Relaxed structures from a DFT study of the aqueous equilibrium [Ni(OH)3(H2O)3]⁻ ⇌ [Ni(OH)4(H2O)]²⁻ + H2O + H⁺

They can include metastable forms and fragments. Learned potentials proposed many of the starting structures.

A dissolved species (4 H, 1 Ni and 4 O atoms, charge -2, triplet), relaxed in B3LYP-D4 in a continuum of water:
9
pbc="F F F"
Ni -0.208 0.068 0.171
O 0.772 -0.904 -1.239
O -0.099 -1.205 1.708
O -1.426 1.127 -1.004
O 0.712 1.545 1.104
H 1.326 -1.576 -0.816
H -1.481 0.712 -1.877
H 0.645 2.342 0.559
H -0.241 -2.109 1.395

A dissolved species (4 H, 1 Ni and 4 O atoms, charge -2, triplet), relaxed in B3LYP-D4 in a continuum of water:
9
pbc="F F F"
Ni -0.019 0.318 -0.1
O 1.26 0.285 1.432
O 0.128 -1.512 -0.835
O -0.463 1.262 -1.8
O -1.637 0.74 0.951
H -1.47 0.518 1.878
H 0.476 -2.095 -0.146
H -0.346 0.66 -2.548
H 2.071 -0.175 1.17

A dissolved species (4 H, 1 Ni and 4 O atoms, charge -2, triplet), relaxed in B3LYP-D4 in a continuum of water:
9
pbc="F F F"
Ni 0.155 -0.068 -0.217
O 1.084 -1.791 0.173
O 0.884 0.969 1.297
O -0.078 1.348 -1.602
O -1.736 -0.633 -0.107
H 1.826 -1.625 0.773
H 0.637 1.898 1.181
H -0.992 1.344 -1.92
H -1.779 -1.442 0.422

A dissolved species (4 H, 1 Ni and 4 O atoms, charge -2, triplet), relaxed in B3LYP-D4 in a continuum of water:
9
pbc="F F F"
Ni 0.268 0.114 -0.021
O 0.406 1.077 -1.761
O 1.281 -0.348 1.633
O -0.141 -1.669 -0.769
O -1.203 1.088 0.87
H 0.373 0.439 -2.488
H -1.739 1.521 0.19
H -0.126 -2.316 -0.049
H 0.879 0.094 2.394

A dissolved species (4 H, 1 Ni and 4 O atoms, charge -2, triplet), relaxed in B3LYP-D4 in a continuum of water:
9
pbc="F F F"
Ni 0.21 -0.099 -0.158
O 1.14 1.64 -0.308
O 1.577 -0.916 1.045
O -0.642 -0.254 -1.955
O -1.443 -0.137 0.924
H 0.703 2.162 -0.995
H 1.227 -1.727 1.439
H -1.576 -0.482 -1.851
H -1.196 -0.188 1.858

A dissolved species (4 H, 1 Ni and 4 O atoms, charge -2, triplet), relaxed in B3LYP-D4 in a continuum of water:
9
pbc="F F F"
Ni 0.18 -0.075 -0.176
O 1.679 0.267 -1.449
O -1.236 1.049 -0.973
O -1.012 -1.47 0.609
O 1.089 0.646 1.423
H -2.076 0.841 -0.54
H -0.518 -1.993 1.257
H 0.556 0.431 2.202
H 1.338 0.305 -2.354

A dissolved species (4 H, 1 Ni and 4 O atoms, charge -2, triplet), relaxed in B3LYP-D4 in a continuum of water:
9
pbc="F F F"
Ni 0.154 0.233 0.185
O 1.664 0.251 1.482
O 0.453 -1.584 -0.543
O -0.624 1.224 -1.362
O -1.393 0.443 1.397
H -2.168 0.683 0.87
H -0.142 -1.714 -1.295
H -0.105 1.043 -2.159
H 2.161 -0.578 1.425

A dissolved species (4 H, 1 Ni and 4 O atoms, charge -2, triplet), relaxed in B3LYP-D4 in a continuum of water:
9
pbc="F F F"
Ni 0.175 -0.14 0.169
O -1.059 0.161 -1.344
O -0.93 -1.199 1.451
O 1.877 -0.131 -0.872
O 0.487 1.354 1.425
H 1.14 1.954 1.038
H -1.4 -1.899 0.977
H 1.678 -0.166 -1.818
H -1.968 0.066 -1.025

A dissolved species (4 H, 1 Ni and 4 O atoms, charge -2, triplet), relaxed in B3LYP-D4 in a continuum of water:
9
pbc="F F F"
Ni 0.019 -0.174 -0.242
O -0.495 1.459 0.75
O -1.787 -1.011 -0.315
O 1.07 -1.526 0.743
O 1.554 0.434 -1.365
H 0.269 2.051 0.784
H -2.429 -0.454 0.148
H 1.334 1.278 -1.783
H 0.464 -2.057 1.28

A dissolved species with 12 outer waters (28 H, 1 Ni and 16 O atoms, charge -2, triplet), relaxed in B3LYP-D4 in a continuum of water:
45
pbc="F F F"
Ni -0.005 -0.33 0.181
O 0.867 -0.753 1.914
O 0.986 -1.657 -0.906
O 0.668 1.324 -0.66
O -1.739 0.311 0.931
H -1.762 0.033 1.863
H 0.477 -1.882 -1.704
H 1.497 1.11 -1.117
H 1.431 -1.534 1.785
O 2.221 -3.247 0.75
H 1.741 -2.702 0.049
H 3.162 -3.122 0.558
O 2.321 1.344 2.542
H 1.839 2.089 2.121
H 1.759 0.532 2.327
O -3.576 -0.884 -0.415
H -2.893 -0.4 0.178
H -4.45 -0.695 -0.045
O 3.163 -0.251 -1.586
H 3.549 0.041 -0.732
H 2.368 -0.809 -1.341
O -1.347 2.397 -1.97
H -0.521 1.981 -1.575
H -1.803 2.716 -1.163
O -0.898 -1.968 -3.125
H -0.959 -2.299 -4.033
H -1.491 -1.17 -3.088
O -1.094 -0.846 3.643
H -0.901 -0.158 4.296
H -0.293 -0.854 3.027
O 4.315 0.722 0.801
H 4.857 0.056 1.251
H 3.61 0.964 1.46
O 0.792 3.224 1.083
H 0.797 2.51 0.354
H 1.26 3.985 0.707
O -2.309 -3.287 -1.044
H -2.834 -2.506 -0.762
H -1.778 -2.942 -1.792
O -2.613 0.11 -2.807
H -3.057 -0.217 -1.989
H -2.171 0.952 -2.526
O -2.062 2.934 0.768
H -1.975 1.935 0.861
H -1.148 3.243 0.929

A dissolved species with 12 outer waters (28 H, 1 Ni and 16 O atoms, charge -2, triplet), relaxed in B3LYP-D4 in a continuum of water:
45
pbc="F F F"
Ni 0.694 0.51 0.499
O 1.64 0.313 2.24
O 0.987 -1.311 -0.203
O 0.497 1.54 -1.174
O -1.14 0.867 1.185
H -1.069 0.998 2.145
H 1.252 -1.897 0.529
H 1.16 1.368 -1.864
H 1.883 -0.621 2.349
O -0.184 0.778 4.073
H 0.542 0.574 3.398
H -0.561 -0.085 4.296
O -0.767 3.884 -1.006
H -1.63 3.529 -0.721
H -0.216 3.054 -1.096
O 2.418 -1.583 -2.357
H 1.875 -1.498 -1.503
H 2.03 -2.335 -2.829
O 2.008 0.811 -3.667
H 1.116 0.782 -4.077
H 2.134 -0.076 -3.252
O -0.617 0.862 -4.748
H -0.836 0.056 -5.239
H -1.134 0.797 -3.906
O -1.692 0.642 -2.259
H -0.827 0.975 -1.835
H -2.379 1.112 -1.744
O 3.766 1.869 2.254
H 3.999 1.999 3.184
H 2.963 1.258 2.272
O -1.261 -1.994 -1.426
H -1.512 -1.114 -1.79
H -0.389 -1.801 -0.965
O -1.007 -2.814 2.969
H -1.19 -2.347 3.798
H -1.528 -2.32 2.274
O 1.636 -2.677 2.301
H 2.029 -3.553 2.424
H 0.689 -2.769 2.579
O -2.919 2.163 -0.203
H -3.764 2.183 0.269
H -2.266 1.68 0.406
O -2.388 -1.461 1.084
H -1.938 -0.56 1.136
H -2.105 -1.789 0.2

A dissolved species with 12 outer waters (28 H, 1 Ni and 16 O atoms, charge -2, triplet), relaxed in B3LYP-D4 in a continuum of water:
45
pbc="F F F"
Ni 0.062 -0.544 -0.581
O 1.191 0.001 0.958
O 0.685 -2.373 -1.036
O -0.393 0.026 -2.425
O -1.71 -0.609 0.284
H -1.668 -0.907 1.212
H 0.774 -2.894 -0.225
H -0.704 -0.723 -2.953
H 2.106 0.105 0.633
O 3.104 -1.93 -1.931
H 2.174 -2.148 -1.588
H 3.616 -2.743 -1.812
O -1.313 -3.208 -2.627
H -0.552 -2.943 -2.038
H -2.086 -2.759 -2.219
O -1.81 2.219 -2.511
H -2.622 2.056 -3.013
H -1.305 1.341 -2.529
O -1.513 -1.417 3.109
H -0.575 -1.699 2.987
H -1.442 -0.505 3.471
O 1.895 1.047 -3.314
H 1.024 0.652 -3.011
H 1.671 1.941 -3.609
O -1.187 1.213 4.038
H -2.031 1.682 4.122
H -0.75 1.615 3.24
O -2.267 1.98 0.247
H -2.151 2.181 -0.709
H -2.12 0.985 0.29
O 1.596 4.395 1.581
H 1.008 3.601 1.666
H 1.427 4.912 2.382
O -3.384 -1.854 -1.262
H -2.754 -1.366 -0.629
H -3.798 -1.156 -1.79
O 0.011 2.184 1.793
H -0.779 2.232 1.199
H 0.514 1.364 1.474
O 1.135 -2.042 2.568
H 1.704 -1.842 3.326
H 1.211 -1.234 1.953
O 3.855 0.091 -0.245
H 4.506 -0.264 0.379
H 3.645 -0.666 -0.851

A dissolved species with 12 outer waters (28 H, 1 Ni and 16 O atoms, charge -2, triplet), relaxed in B3LYP-D4 in a continuum of water:
45
pbc="F F F"
Ni 0.703 -0.188 0.185
O 1.587 -1.294 1.571
O -0.027 -1.701 -0.853
O 0.851 1.216 -1.217
O -0.645 0.732 1.31
H -0.821 0.133 2.055
H 0.221 -2.532 -0.417
H 1.391 0.889 -1.951
H 2.251 -0.769 2.059
O -2.793 1.218 -0.139
H -2.386 1.642 -0.929
H -2.002 1.046 0.462
O 3.375 0.521 2.994
H 3.701 1.092 2.253
H 2.734 1.075 3.463
O 1.578 -3.803 0.83
H 1.655 -2.856 1.164
H 1.049 -4.258 1.501
O 4.241 2.031 0.875
H 3.425 2.524 0.573
H 4.874 2.718 1.128
O 0.54 -1.489 -3.46
H -0.291 -1.077 -3.766
H 0.385 -1.603 -2.478
O -2.556 -1.277 -1.337
H -2.737 -0.426 -0.867
H -1.59 -1.491 -1.11
O 0.361 2.917 2.322
H -0.365 3.554 2.392
H -0.059 2.071 1.948
O -0.426 -1.593 3.252
H -0.114 -1.324 4.128
H 0.379 -1.497 2.649
O -1.353 2.119 -2.379
H -0.507 1.782 -1.951
H -1.622 1.395 -2.981
O -2.041 -0.254 -3.796
H -2.754 -0.406 -4.434
H -2.335 -0.685 -2.948
O 1.97 3.229 0.081
H 1.563 2.488 -0.466
H 1.416 3.235 0.897
O -4.229 -3.288 -0.566
H -4.963 -3.268 -1.197
H -3.634 -2.548 -0.85

A dissolved species with 12 outer waters (32 H, 1 Ni and 18 O atoms, charge -2, triplet), relaxed in B3LYP-D4 in a continuum of water:
51
pbc="F F F"
Ni 0.344 -0.237 0.325
O 1.304 -1.475 1.69
O 0.144 -1.736 -1.085
O -0.52 1.208 -0.915
O -1.469 -0.581 1.277
H -1.291 -1.274 1.934
H -0.303 -2.518 -0.719
H -1.13 0.774 -1.529
H 1.963 -2.015 1.232
O 2.39 0.216 -0.533
H 2.234 0.954 -1.171
H 2.605 -0.571 -1.093
O 0.832 1.51 1.558
H 1.197 1.245 2.429
H 0.051 2.079 1.69
O -1.12 -0.942 -3.176
H -1.497 -1.719 -3.613
H -0.649 -1.3 -2.335
O -3.185 -1.75 -0.239
H -2.515 -1.254 0.365
H -3.998 -1.817 0.283
O 2.404 0.156 3.402
H 2.004 -0.54 2.78
H 3.158 0.492 2.875
O 1.083 0.262 -4.371
H 0.289 -0.196 -4.006
H 1.264 0.967 -3.712
O -2.73 5.063 -0.375
H -2.568 5.809 0.221
H -2.286 4.29 0.064
O 1.432 2.071 -2.263
H 1.499 3.035 -2.216
H 0.577 1.794 -1.732
O 4.287 0.884 1.354
H 3.625 0.661 0.654
H 4.444 1.834 1.251
O -0.447 -2.87 2.984
H -0.305 -2.665 3.919
H 0.289 -2.364 2.49
O -2.999 1.195 2.336
H -2.402 0.46 1.936
H -3.892 1.001 2.014
O -1.513 2.929 0.782
H -2.144 2.409 1.333
H -1.195 2.274 0.075
O 2.506 -2.09 -1.992
H 2.466 -1.854 -2.931
H 1.532 -2.039 -1.663
O -1.66 -4.017 -0.242
H -1.814 -4.495 -1.07
H -2.294 -3.255 -0.268

A dissolved species with 12 outer waters (32 H, 1 Ni and 18 O atoms, charge -2, triplet), relaxed in B3LYP-D4 in a continuum of water:
51
pbc="F F F"
Ni -0.558 -0.512 0.47
O 0.196 -0.91 2.307
O -0.675 -2.337 -0.392
O -1.095 0.724 -1.041
O -2.443 -0.391 1.238
H -2.497 -1 1.99
H -1.07 -2.95 0.244
H -2.034 0.604 -1.239
H 1.116 -1.204 2.267
O 1.488 -0.155 -0.216
H 1.428 -0.021 -1.187
H 2.084 -0.934 -0.07
O -0.229 1.438 3.46
H -0.02 0.54 3.052
H -1.099 1.682 3.068
O -2.254 -2.159 -2.456
H -1.636 -2.264 -1.654
H -2.516 -3.059 -2.694
O -0.712 3.213 -0.239
H -0.11 3.202 0.534
H -0.856 2.251 -0.506
O 2.951 2.155 0.302
H 2.494 1.294 0.164
H 2.38 2.607 0.965
O -2.562 2.086 2.026
H -2.556 1.117 1.71
H -2.141 2.58 1.301
O 0.757 0.674 -2.806
H -0.068 0.679 -2.203
H 1.151 1.562 -2.67
O 1.785 -1.654 -3.753
H 1.456 -0.778 -3.426
H 2.735 -1.527 -3.893
O -1.551 -2.489 3.432
H -1.666 -2.166 4.337
H -0.828 -1.902 3.034
O 1.356 -3.441 -1.627
H 0.559 -3.039 -1.15
H 1.504 -2.85 -2.4
O 1.067 3.258 1.986
H 1.153 4.077 2.495
H 0.645 2.592 2.601
O -4.082 -0.732 -0.817
H -3.493 -0.636 -0.008
H -3.534 -1.249 -1.446
O 1.603 3.251 -1.914
H 2.197 2.921 -1.201
H 0.746 3.36 -1.442
O 3.021 -2.361 0.174
H 2.499 -2.863 -0.513
H 3.915 -2.283 -0.19

A dissolved species with 12 outer waters (32 H, 1 Ni and 18 O atoms, charge -2, triplet), relaxed in B3LYP-D4 in a continuum of water:
51
pbc="F F F"
Ni 0.173 -0.081 0.541
O -0.278 -0.676 2.476
O 0.885 -1.989 0.065
O 0.675 0.612 -1.364
O -1.796 -0.443 -0.004
H -2.222 -0.887 0.742
H 0.337 -2.602 0.581
H 0.842 -0.157 -1.927
H 0.519 -0.59 3.017
O 2.213 0.493 1.294
H 2.582 1.08 0.588
H 2.742 -0.344 1.251
O -0.268 2.04 0.949
H -0.338 2.299 1.898
H -1.161 2.191 0.563
O -0.975 2.108 -2.624
H -0.481 2.84 -3.02
H -0.282 1.523 -2.126
O -0.392 2.693 3.648
H -1.049 1.976 3.822
H 0.487 2.28 3.815
O -2.687 1.971 -0.41
H -2.435 0.999 -0.251
H -2.217 2.183 -1.244
O 2.091 1.46 3.839
H 2.193 1.141 2.907
H 2.839 2.057 3.988
O -2.036 -1.823 -2.207
H -1.963 -1.309 -1.333
H -1.113 -2.116 -2.381
O -0.932 -3.181 2.176
H -0.451 -3.698 2.838
H -0.664 -2.215 2.349
O -0.462 -0.732 -5.96
H -0.87 -0.561 -6.821
H -1.122 -0.399 -5.298
O 3.278 -1.977 0.952
H 2.311 -2.079 0.603
H 3.315 -2.496 1.769
O -2.247 0.146 -4.079
H -1.808 0.907 -3.63
H -2.217 -0.579 -3.399
O -2.139 0.57 3.73
H -1.41 0.035 3.24
H -2.282 0.107 4.568
O 0.691 -2.361 -2.462
H 0.792 -2.281 -1.442
H 1.053 -3.227 -2.699
O 2.786 1.993 -0.905
H 3.524 1.657 -1.435
H 1.967 1.442 -1.189

A dissolved species with 12 outer waters (32 H, 1 Ni and 18 O atoms, charge -2, triplet), relaxed in B3LYP-D4 in a continuum of water:
51
pbc="F F F"
Ni 0.035 -0.19 0.061
O 0.909 -1.226 1.606
O -0.786 -1.916 -0.726
O -0.335 0.846 -1.698
O -1.618 0.408 1.117
H -1.621 -0.123 1.928
H -1.269 -2.382 -0.027
H -1.057 0.413 -2.175
H 1.293 -2.033 1.237
O 1.883 -0.533 -1.459
H 1.144 -0.02 -1.889
H 1.76 -1.474 -1.726
O 1.131 1.631 0.718
H 1.716 1.343 1.465
H 0.432 2.203 1.12
O -1.123 2.875 1.627
H -1.409 1.9 1.488
H -1.166 3.024 2.583
O 2.578 3.204 -1.038
H 1.97 3.154 -1.815
H 2.084 2.703 -0.348
O -1.014 -2.07 3.122
H -0.237 -1.725 2.554
H -1.115 -1.435 3.847
O -5.799 1.4 0.013
H -6.6 0.908 0.247
H -5.077 0.718 0.004
O -3.801 -0.438 0.005
H -2.95 -0.058 0.422
H -3.527 -0.695 -0.904
O 0.675 2.839 -3.008
H 1.036 2.467 -3.826
H 0.252 2.047 -2.519
O 4.173 0.957 -1.374
H 3.727 1.834 -1.294
H 3.409 0.338 -1.466
O -2.587 -1.179 -2.403
H -1.86 -1.532 -1.769
H -2.885 -1.944 -2.916
O 5.044 0.327 1.132
H 5.436 -0.557 1.067
H 4.759 0.548 0.206
O -3.081 -2.816 1.424
H -3.391 -2.017 0.946
H -2.389 -2.489 2.044
O 1.126 -3.159 -1.911
H 1.572 -3.752 -1.288
H 0.335 -2.765 -1.396
O 2.658 0.425 2.608
H 2.054 -0.311 2.264
H 3.506 0.328 2.119
